Relaxed structures from a DFT study of the gas-phase ligand exchange MoOF4 + AlI3 → MoOF3I + AlFI2

They can include metastable forms and fragments. Learned potentials proposed many of the starting structures.

A free molecule (3 F, 1 I, 1 Mo and 1 O atoms, singlet), relaxed in ωB97X-D3(BJ):
6
pbc="F F F"
Mo 0.07 -0.104 0.092
F -1.363 -1.164 -0.369
F -0.464 -0.406 1.827
F 0.915 1.381 0.776
I -0.494 1.341 -1.997
O 1.335 -1.047 -0.329

The products' complex (1 Al, 4 F, 3 I, 1 Mo and 1 O atoms, singlet), relaxed in ωB97X-D3(BJ):
10
pbc="F F F"
Mo 0.915 0.475 -0.889
F 0.125 0.373 1.215
F -0.405 1.736 -0.95
F 1.679 -1.078 -0.303
F -0.787 -0.752 -0.741
O 1.205 0.32 -2.486
Al -1.249 -0.695 1.004
I 2.781 2.029 -0.145
I -0.89 -2.877 2.031
I -3.376 0.468 1.263

The products' complex (1 Al, 4 F, 3 I, 1 Mo and 1 O atoms, singlet), relaxed in ωB97X-V:
10
pbc="F F F"
Mo 0.925 0.477 -0.897
F 0.117 0.367 1.213
F -0.393 1.736 -0.953
F 1.69 -1.068 -0.301
F -0.778 -0.75 -0.73
O 1.206 0.314 -2.493
Al -1.264 -0.7 1.018
I 2.814 2.049 -0.158
I -0.908 -2.9 2.048
I -3.408 0.475 1.253

An intermediate (1 Al, 4 F, 3 I, 1 Mo and 1 O atoms, singlet), relaxed in ωB97X-D3(BJ):
10
pbc="F F F"
Mo 1.115 0.381 -0.875
F 1.33 1.537 0.519
F 0.227 -0.789 -1.954
F 1.337 1.636 -2.153
F 0.355 -0.829 0.604
O 2.57 -0.356 -0.832
Al -1.354 -0.569 1.161
I -1.253 0.23 3.464
I -2.618 -2.573 0.578
I -1.71 1.332 -0.511
